Relaxed structures: amorphous Ge48Sb17Se27S8

A learned potential made each cell by melting and quenching, and DFT then relaxed it at 0 K.

A cell of the glass, with its volume free (Ge46S8Sb16Se26), relaxed in r2SCAN+rVV10:
96
Lattice="13.6464 0 0 0 13.6464 0 0 0 13.6464" pbc="T T T"
Ge 7.7 8.057 0.001
Se 6.019 12.836 0.028
Sb 10.47 3.943 0.446
S 0.065 5.345 0.718
Ge 1.065 7.368 0.761
Sb 7.676 3.1 0.914
Sb 12.719 9.146 1.052
Se 5.579 8.075 1.237
Se 4.115 4.388 1.27
Ge 12.025 -0.001 1.55
Ge 0.9 0.052 1.45
Ge 3.843 2.092 1.842
Se 9.067 6.693 2.007
Se 8.05 0.766 2.123
S 1.572 2.11 2.083
Se 7.987 10.699 2.306
Se 11.554 2.188 2.543
Se 2.44 7.477 2.729
Ge 11.063 7.944 2.812
Sb 4.223 11.792 2.994
Ge 1.621 12.168 3.177
Ge 6.475 9.042 3.254
Ge 13.545 10.418 3.262
Ge 3.497 5.4 3.354
Ge 10.01 10.116 3.4
Ge 11.615 11.958 3.362
Ge 9.477 1.723 3.71
Ge 7.715 7.096 4.04
Ge 4.889 1.724 4.118
Se 13.325 4.687 4.06
Se 8.76 3.875 4.276
Ge 5.673 5.746 4.534
Sb 4.13 9.424 4.633
Ge 6.451 3.472 5
Ge 1.881 4.364 5.038
Sb 12.088 6.768 5.099
Sb 5.95 13.126 5.068
Sb 0.573 8.741 5.242
Ge 1.407 13.577 5.161
Ge 2.761 2.004 5.387
S 9.451 0.473 5.615
Se 12.969 1.023 5.56
Ge 11.421 12.873 5.627
Se 9.468 9.903 5.776
Ge 8.985 7.292 6.218
Ge 5.293 6.447 6.853
Ge 3.119 7.585 6.934
Sb 4.327 11.104 7.011
Ge 1.752 12.076 7.068
Ge 11.322 10.82 7.152
Se 6.93 8.169 7.298
Ge 6.939 2.986 7.411
Ge 0.099 10.219 7.433
Ge 5.648 0.832 7.525
Ge 8.872 4.943 7.452
Sb 1.497 5.465 7.456
Ge 3.387 1.708 7.743
Se 10.865 3.667 7.668
Ge 9.295 1.806 7.875
Se 7.546 11.386 8.201
Se 13.429 1.802 8.642
Ge 5.538 4.677 8.574
Se 11.559 7.945 8.624
Ge 0.366 8.199 8.95
Se 3.501 9.113 8.892
Ge 9.787 11.45 8.972
Sb 1.773 0.128 9.164
Sb 3.095 3.856 9.221
Se 10.789 13.57 9.416
Se 8.926 6.35 9.674
Sb 6.582 13.283 9.732
Ge 6.488 6.357 10.126
S 4.372 12.269 10.294
Se 12.763 5.057 10.583
Ge 12.779 2.661 10.752
S 8.902 2.848 10.833
Ge 4.754 8.098 10.815
Ge 11.422 8.024 11.07
Se 10.199 10.379 11.155
Se 0.16 9.114 11.291
Sb 12.231 12.102 11.279
S 6.317 9.665 11.592
S 5.161 2.166 11.742
Se 2.744 5.792 11.712
Ge 9.129 4.999 11.766
Ge 10.747 2.138 12.115
Ge 4.94 11.284 12.224
Ge 7.4 1.429 12.314
Ge 0.726 4.764 12.335
S 0.695 2.496 12.392
Ge 2.337 8.12 12.356
Se 6.831 5.664 12.512
Sb 1.92 13.185 12.678
Sb 10.38 13.323 13.119
Ge 4.261 0.86 13.313
Se 2.961 10.913 13.531

A cell of the glass, with its volume free (Ge50S8Sb18Se28), relaxed in r2SCAN+rVV10:
104
Lattice="13.9689 0 0 0 13.9689 0 0 0 13.9689" pbc="T T T"
Ge 8.334 5.01 0.437
Sb 6.766 13.904 0.376
Se 12.803 1.992 0.469
Ge 12.208 4.38 0.673
Sb 1.07 7.423 0.713
Ge 2.846 11.887 0.654
Ge 10.897 0.32 1.042
Ge 12.594 8.391 1.176
Ge 6.064 5.098 1.454
S 5.932 10.643 1.561
Sb 12.634 10.998 1.844
Ge 4.402 13.543 1.801
Se 9.277 9.223 1.865
S 3.254 1.553 1.962
S 9.329 1.755 2.022
Ge 4.531 8.861 2.013
Sb 0.526 4.923 2.086
Ge 10.226 5.026 2.099
Ge 1.321 11.077 2.408
Ge 11.566 6.954 2.918
Ge 13.193 1.979 2.992
Se 6.318 3.26 2.979
Ge 5.513 6.881 3.004
Ge 7.621 10.475 3.052
Se 12.073 13.758 3.139
Sb 2.033 8.655 3.16
Ge 1.58 1.006 3.421
Se 8.585 12.614 3.523
Ge 10.488 3.038 3.559
S 13.278 5.935 3.97
Se 3.57 6.098 4.106
Se 4.571 12.863 4.089
Sb 7.954 6.941 4.174
Ge 2.176 12.65 4.161
Ge 11.906 10.384 4.381
Ge 10.465 8.337 4.624
Sb 4.742 3.879 5.02
Ge 7.155 9.288 5.142
Ge 8.625 3.501 5.3
Ge 10.101 11.86 5.27
Se 2.087 2.122 5.598
Se 4.884 9.695 5.632
Sb 0.142 9.872 5.719
Se 7.808 1.19 6.013
Se 12.795 0.846 6.203
Ge 12.702 3.452 6.314
Sb 6.925 5.418 6.35
Ge 1.601 12.068 6.515
Se 10.979 7.14 6.742
Se 8.761 10.287 6.656
Se 0.648 6.313 6.986
Ge 4.354 7.682 7.021
Ge 1.09 0.511 7.103
Ge 5.7 2.046 7.071
Ge 10.989 13.403 7.131
Se 10.292 3.489 7.267
Ge 13.011 8.081 7.428
Ge 9.428 1.286 7.885
S 2.481 8.796 7.989
Se 3.23 4.238 8.106
Sb 6.918 12.547 8.096
Ge 3.044 10.948 8.226
Se 4.764 0.121 8.291
Se 11.946 11.546 8.337
Se 13.366 3.579 8.95
Sb 6.695 3.73 9.005
Ge 1.264 5.218 8.999
Ge 8.387 7.882 9.008
Se 5.836 8.351 9.137
Ge 5.355 10.701 9.171
Ge 0.721 1.605 9.363
Se 13.098 8.449 9.835
Ge 8.215 1.851 9.99
Ge 4.358 3.464 10.191
Ge 13.337 12.251 10.211
S 9.178 9.907 10.308
Ge 1.879 11.721 10.29
Sb 10.319 5.018 10.412
Se 12.837 0.585 10.495
Ge 7.3 13.655 10.546
Ge 2.507 2.049 11.037
Se 8.142 6.359 11.068
Ge 11.303 9.36 11.21
Se 4.338 5.644 11.371
Sb 1.557 6.029 11.638
S 1.823 9.869 11.622
Ge 5.575 10.886 11.604
Ge 2.991 13.65 11.588
S 9.226 13.271 11.71
Sb 10.032 2.46 11.791
Ge 5.461 13.255 12.104
Se 12.282 11.311 12.153
Sb 12.381 5.685 12.292
Ge 7.857 10.066 12.294
Se 5.652 2.532 12.627
Ge 3.639 10.195 12.904
Sb 1.781 3.491 13.186
Ge 11.158 7.873 13.197
Se 1.437 13.37 13.406
Ge 4.398 4.334 13.545
Sb 8.465 7.713 13.578
Ge 8.054 2.622 13.741
Se 4.381 8.066 13.704
Sb 8.989 11.978 13.838

A cell of the glass, with its volume free (Ge46S8Sb16Se26), relaxed in r2SCAN+rVV10:
96
Lattice="13.765 0 0 0 13.765 0 0 0 13.765" pbc="T T T"
Se 1.787 7.975 0.381
Ge 9.899 13.729 0.445
Ge 6.125 2.366 0.496
Ge 8.548 2.938 0.57
S 13.376 4.394 0.716
Se 5.51 6.744 0.813
Sb 8.003 11.922 0.899
Ge 5.922 13.627 0.95
Sb 13.127 10.741 1.311
Ge 6.157 9.478 1.387
Ge 3.354 5.587 1.514
S 10.317 6.232 1.55
Ge 3.788 12.402 1.499
Se 5.061 3.64 2.314
Ge 12.01 4.879 2.435
S 4.16 10.348 2.354
Ge 10.785 0.504 2.65
Ge 8.267 5.775 2.831
Sb 13.251 13.253 2.77
Se 11.282 9.686 2.912
Ge 2.415 0.184 2.992
Se 8.693 3.256 3.15
Se 13.624 6.735 3.173
Se 6.283 0.352 3.486
Ge 11.045 2.802 3.594
Se 7.08 8.887 3.599
Ge 4.33 1.734 3.662
Se 3.721 6.655 3.747
S 1.213 9.658 3.99
Sb 9.031 12.929 4.22
Se 1.288 3.628 4.408
Ge 12.933 8.772 4.42
Ge 1.699 5.928 4.659
Se 9.626 6.376 4.756
Sb 5.474 10.303 5.089
Se 3.027 12.794 5.095
Ge 12.898 12.447 5.27
Ge 1.243 11.274 5.61
Ge 3.192 2.721 5.747
Ge 11.543 2.77 6.054
Se 6.579 4.375 6.08
Sb 9.773 9.394 6.125
Ge 10.666 11.855 6.083
Sb 9.35 1.162 6.273
Ge 13.121 0.829 6.37
Ge 3.238 8.633 6.52
Se 7.092 11.993 6.534
Ge 8.063 6.149 6.566
Se 1.374 6.948 6.74
Sb 12.066 5.703 6.804
Sb 12.375 8.668 7.05
Ge 1.653 1.32 7.055
Sb 6.636 8.417 7.159
Ge 7.545 2.683 7.482
Se 3.565 4.317 7.508
Se 2.02 10.476 7.689
S 5.667 1.553 7.935
Ge 9.792 5.587 8.214
Se 4.568 7.754 8.434
Sb 9.918 13.071 8.409
Ge 1.519 3.395 8.453
Ge 12.3 0.462 8.663
Ge 6.381 13.282 8.684
Sb 8.63 9.777 8.757
Ge 13.18 4.615 8.968
Ge 2.185 0.338 9.337
Ge 11.639 2.677 9.488
Sb 9.007 3.511 9.632
Ge 9.648 7.45 9.77
Se 4.225 12.869 10.007
Sb 0.059 12.663 10.165
Se 2.09 2.402 10.571
Se 11.876 8.017 10.582
Ge 7.932 0.057 10.772
Se 1.336 9.179 10.839
S 6.632 6.343 11.029
Ge 13.011 5.874 11.118
Se 3.247 5.721 11.439
Se 10.662 11.137 11.579
Sb 7.976 11.339 11.804
Ge 5.601 0.271 11.919
Ge 11.676 2.103 11.856
Ge 8.674 6.76 11.909
Ge 1.325 7.048 11.951
S 4.822 9.344 12.042
Se 5.211 2.685 12.099
Ge 4.976 7.111 12.305
Ge 9.32 1.535 12.404
Sb 13.607 0.438 12.578
Ge 2.702 9.693 12.711
Ge 11.914 4.344 12.765
Ge 11.136 9.033 12.962
S 8.854 8.548 13.253
Se 2.357 11.958 13.297
Ge 11.775 12.408 13.427
Ge 9.615 5.012 13.452

A cell of the glass, with its volume free (Ge50S8Sb18Se28), relaxed in r2SCAN+rVV10:
104
Lattice="14.0078 0 0 0 14.0078 0 0 0 14.0078" pbc="T T T"
Sb 13.068 0.396 0.413
Sb 1.566 12.859 0.692
Se 10.137 7.457 0.913
Sb 11.233 2.964 1.096
Ge 0.909 5.457 1.231
Se 5.437 0.821 1.261
Sb 3.566 4.943 1.386
Ge 7.506 2.123 1.512
Sb 4.396 9.004 1.825
Ge 6.449 5.323 1.965
Sb 13.479 9.587 2.075
Ge 7.664 12.139 2.147
Ge 13.481 3.846 2.395
Se 6.594 7.778 2.382
S 8.718 0.193 2.498
Se 0.954 2.013 2.454
Sb 9.244 4.56 2.708
Ge 1.009 7.457 2.657
Se 9.477 10.655 2.795
S 3.068 7.791 3.492
Se 12.798 12.698 3.522
Ge 3.951 3.508 3.608
Se 5.895 11.986 3.691
Ge 12.104 8.082 3.911
S 6.04 4.266 4.036
Ge 10.809 5.996 4.28
S 3.849 1.329 4.4
Ge 10.775 11.891 4.444
Ge 7.582 0.777 4.574
Ge 12.928 4.74 4.624
Ge 9.225 2.728 4.745
S 0.013 7.003 4.694
Se 2.342 12.226 4.743
Se 11.588 1.97 4.762
Ge 6.963 10.027 4.785
Ge 1.472 1.817 4.961
Se 2.408 4.356 5.246
Ge 0.22 13.323 5.52
Ge 9.198 13.204 5.839
Se 4.64 9.656 5.944
Sb 11.586 9.841 5.91
Ge 4.743 5.41 6.208
S 6.898 7.157 6.406
Ge 4.19 1.593 6.734
Ge 10.277 6.021 6.693
S 7.965 11.394 6.68
Ge 3.013 11.25 6.796
Ge 13.581 11.213 7.018
Ge 11.732 2.635 7.072
Se 1.276 9.509 7.079
Se 5.664 3.328 7.276
Sb 9.25 3.648 7.317
Sb 13.818 4.324 7.396
Se 1.999 1.256 7.503
Ge 9.478 9.846 7.525
S 5.33 13.845 7.489
Se 12.34 6.432 7.846
Ge 8.641 7.482 7.837
Ge 5.571 8.443 7.938
Ge 10.177 13.556 8.109
Se 12.317 0.607 8.252
Se 3.851 6.663 8.352
Ge 3.866 12.671 8.781
Se 8.519 0.961 9.075
Ge 12.893 11.075 9.37
Ge 1.172 8.001 9.493
Sb 10.24 11.326 9.641
Se 3.353 3.253 9.787
Ge 13.786 3.95 10.054
Sb 5.894 11.418 10.125
Se 7.106 5.23 10.221
Ge 7.7 7.684 10.201
Se 13.068 8.888 10.25
Se 3.02 9.52 10.213
Ge 2.122 13.743 10.37
Ge 1.406 2.172 10.638
Ge 4.997 6.815 10.632
Ge 7.646 13.443 10.733
Se 11.593 3.571 10.909
Ge 0.126 12.425 10.97
Ge 0.974 5.888 11.104
Se 10.109 7.406 11.061
Ge 3.333 5.07 11.341
Se 6.417 1.595 11.462
Sb 12.208 0.096 11.692
Ge 9.99 9.76 12.218
Ge 3.109 9.923 12.549
Ge 4.87 11.753 12.593
Ge 3.163 13.564 12.638
Sb 7.144 5.117 12.873
Se 7.629 9.613 12.879
Sb 8.559 2.278 12.987
Se 1.237 2.593 13.042
Ge 9.651 6.068 13.039
Sb 0.618 10.774 13.036
Ge 8.84 13.486 12.965
Ge 4.663 1.41 13.131
Ge 11.683 4.658 13.054
Ge 3.435 3.538 13.224
Ge 13.702 6.129 13.209
Se 3.447 7.812 13.672
Sb 12.322 8.414 13.739
Ge 7.136 11.819 13.739
Sb 11.198 12.233 13.655

A cell of the glass, with its volume free (Ge46S8Sb16Se26), relaxed in r2SCAN+rVV10:
96
Lattice="13.6158 0 0 0 13.6158 0 0 0 13.6158" pbc="T T T"
Sb 11.358 13.194 0.094
Sb 2.483 2.408 0.283
Ge 6.415 8.83 0.293
Ge 8.707 13.606 0.541
Ge 9.037 8.845 0.619
Ge 0.482 4.055 1.044
Sb 5.742 5.089 0.965
Se 5.249 0.666 1.064
Ge 8.493 5.588 1.15
Ge 10.07 3.712 1.316
Sb 12.14 7.333 1.251
Ge 6.721 12.311 1.369
S 12.593 2.378 1.47
Sb 2.315 7.287 1.64
Sb 2.194 10.115 1.998
Ge 11.535 11.423 2.149
Ge 8.723 1.812 2.255
Sb 5.086 7.529 2.269
Ge 13.175 9.544 2.281
Sb 0.588 0.933 2.702
Se 8.349 7.397 2.846
Se 9.275 10.851 2.819
Ge 6.275 1.739 2.917
Ge 13.353 5.57 2.887
Se 5.174 3.85 3.197
Ge 11.149 4.583 3.427
Ge 12.198 13.154 3.753
Se 5.903 11.604 3.929
Ge 10.254 0.969 4.011
Se 2.876 13.079 4.427
Sb 10.211 6.867 4.59
Ge 2.762 9.377 4.577
Ge 12.942 8.968 4.736
Ge 5.198 0.165 4.751
S 0.507 2.247 4.817
S 2.763 7.135 5.013
Se 8.363 3.436 5.349
Sb 0.395 6.479 5.36
Sb 8.909 11.138 5.361
S 8.909 13.579 5.528
Sb 11.009 3.001 5.553
Ge 4.743 10.364 5.678
Ge 11.442 10.497 5.938
Se 6.548 8.716 5.951
Se 1.023 10.186 5.979
Ge 1.394 0.483 6.052
Ge 8.241 5.682 6.095
Ge 12.913 12.54 6.074
Ge 5.724 6.302 6.225
Se 3.882 3.539 6.658
Se 5.33 0.186 7.217
Ge 2.083 5.029 7.289
Ge 2.509 1.917 7.823
Ge 4.45 11.654 7.798
Se 0.567 3.364 8.148
Ge 11.103 9.753 8.197
Se 12.265 13.584 8.209
Se 7.27 2.668 8.266
Ge 9.762 1.645 8.4
Ge 7.052 8.779 8.42
S 2.319 12.063 8.461
Ge 8.495 4.865 8.6
Se 9.385 8.096 8.587
Se 8.613 12.649 8.571
Se 6.034 6.588 8.7
Se 10.82 4.142 8.952
Se 13.467 6.774 8.994
S 3.219 8.608 8.963
Ge 10.825 11.968 9.253
Ge 2.259 6.506 9.464
Ge 13.028 9.048 9.483
Ge 1.649 10.173 9.541
Ge 5.779 10.679 9.631
Ge 2.941 1.894 10.34
Ge 6.768 2.68 10.643
Se 4.582 3.817 10.617
Ge 7.439 12.212 10.638
S 9.861 1.351 10.873
Se 8.012 4.634 11.209
Se 4.047 0.049 11.335
Se 0.228 0.422 11.311
Ge 4.386 9.504 11.307
Ge 10.428 3.686 11.441
Ge 0.928 2.769 11.565
Se 8.775 10.474 11.7
Ge 10.952 11.516 11.691
Se 5.906 7.659 11.829
Ge 7.852 0.768 11.893
Sb 12.472 9.389 12.08
Sb 1.645 10.27 12.273
Sb 2.196 6.942 12.375
Sb 13.213 5.649 12.606
Ge 1.982 13.178 12.786
Ge 3.629 4.55 12.851
S 9.077 6.835 13.009
Se 5.273 10.94 13.504

A cell of the glass, with its volume free (Ge50S8Sb18Se28), relaxed in r2SCAN+rVV10:
104
Lattice="13.9799 0 0 0 13.9799 0 0 0 13.9799" pbc="T T T"
Ge 11.38 8.76 0.183
Se 10.384 2.728 0.336
Ge 7.897 2.818 0.262
Sb 6.452 0.616 0.693
Ge 9.854 12.432 0.726
Se 3.925 5.957 1.043
Ge 13.595 12.316 0.995
Ge 13.538 0.862 1.074
Ge 8.514 10.403 1.241
Sb 11.825 4.884 1.317
Ge 9.44 6.277 1.374
Sb 5.498 8.577 1.356
Ge 7.708 4.511 1.976
Se 6.331 11.118 1.999
Se 0.356 6.706 2.057
Ge 12.912 8.68 2.174
Ge 2.051 3.023 2.328
Ge 5.356 4.869 2.642
Ge 9.138 8.361 2.701
Se 1.364 0.638 2.833
Se 4.417 2.685 2.925
Ge 0.114 10.793 2.853
Ge 10.05 13.48 2.915
Ge 7.803 0.609 3.077
Se 11.738 1.232 3.146
Se 2.469 10.989 3.071
Sb 3.515 8.619 3.499
Se 8.497 2.861 3.599
Ge 13.971 5.762 4.227
S 1.258 3.894 4.322
Sb 11.329 8.244 4.304
Sb 11.353 5.188 4.369
Ge 7.33 8.034 4.428
Se 10.55 11.673 4.369
Ge 13.554 0.5 4.629
Sb 5.701 10.141 4.644
Se 4.269 13.542 4.734
Sb 5.446 6.152 4.956
Sb 13.071 11.804 5.148
Ge 6.54 0.157 5.235
Ge 7.622 4.709 5.718
Se 1 7.261 5.835
Se 8.839 8.197 6.329
Se 1.941 10.974 6.344
Ge 0.207 2.144 6.508
Sb 6.155 2.482 6.535
Se 10.142 1.342 6.605
Se 7.574 12.372 6.573
Ge 3.687 12.557 6.82
Sb 11.794 3.445 7.005
Se 3.435 4.306 7.21
Se 5.199 9.159 7.327
Sb 1.184 5.441 7.777
Sb 12.505 8.999 7.851
Ge 5.732 11.496 7.866
Ge 8.293 2.224 8.054
Ge 7.057 5.407 8.079
Se 13.501 0.217 8.182
Se 2.91 0.373 8.185
S 10.572 12.047 8.45
Sb 7.484 8.081 8.562
Ge 11.088 0.279 8.685
Sb 0.771 10.83 8.693
Sb 12.123 6.209 8.781
Ge 5.472 0.663 8.916
S 8.823 4.187 9.016
Ge 4.899 4.561 9.107
S 8.094 0.587 9.626
Se 9.98 7.18 10.008
Ge 1.799 6.775 10.058
Ge 2.256 9.169 10.087
Ge 2.846 12.747 10.09
Ge 11.363 2.346 10.294
Se 4.901 2.541 10.343
Ge 11.379 9.143 10.25
Ge 6.054 11.303 10.35
Se 1.016 3.204 10.384
Ge 13.615 1.202 10.473
Ge 10.286 11.287 10.547
Ge 3.89 5.828 10.959
Ge 13.547 6.42 11.093
Ge 4.478 9.523 11.132
Se 5.073 13.352 11.142
Se 5.644 7.44 11.31
Ge 9.305 1.275 11.488
Ge 8.108 11.5 11.742
S 11.948 12.257 11.742
Ge 1.325 13.861 11.694
S 8.002 3.189 11.983
Ge 0.892 9.695 12.083
Ge 12.768 8.479 12.155
Sb 13.207 4.067 12.293
Ge 10.006 4.547 12.39
Sb 4.277 4.169 13.089
S 8.028 9.673 13.071
Ge 1.153 11.894 13.148
Ge 8.369 13.533 13.122
Se 8.436 6.272 13.225
S 2.089 1.135 13.45
Ge 1.701 3.397 13.534
Ge 3.94 9.704 13.523
Se 1.999 8.357 13.726
Ge 11.746 11.259 13.809
Se 3.458 12.008 13.849
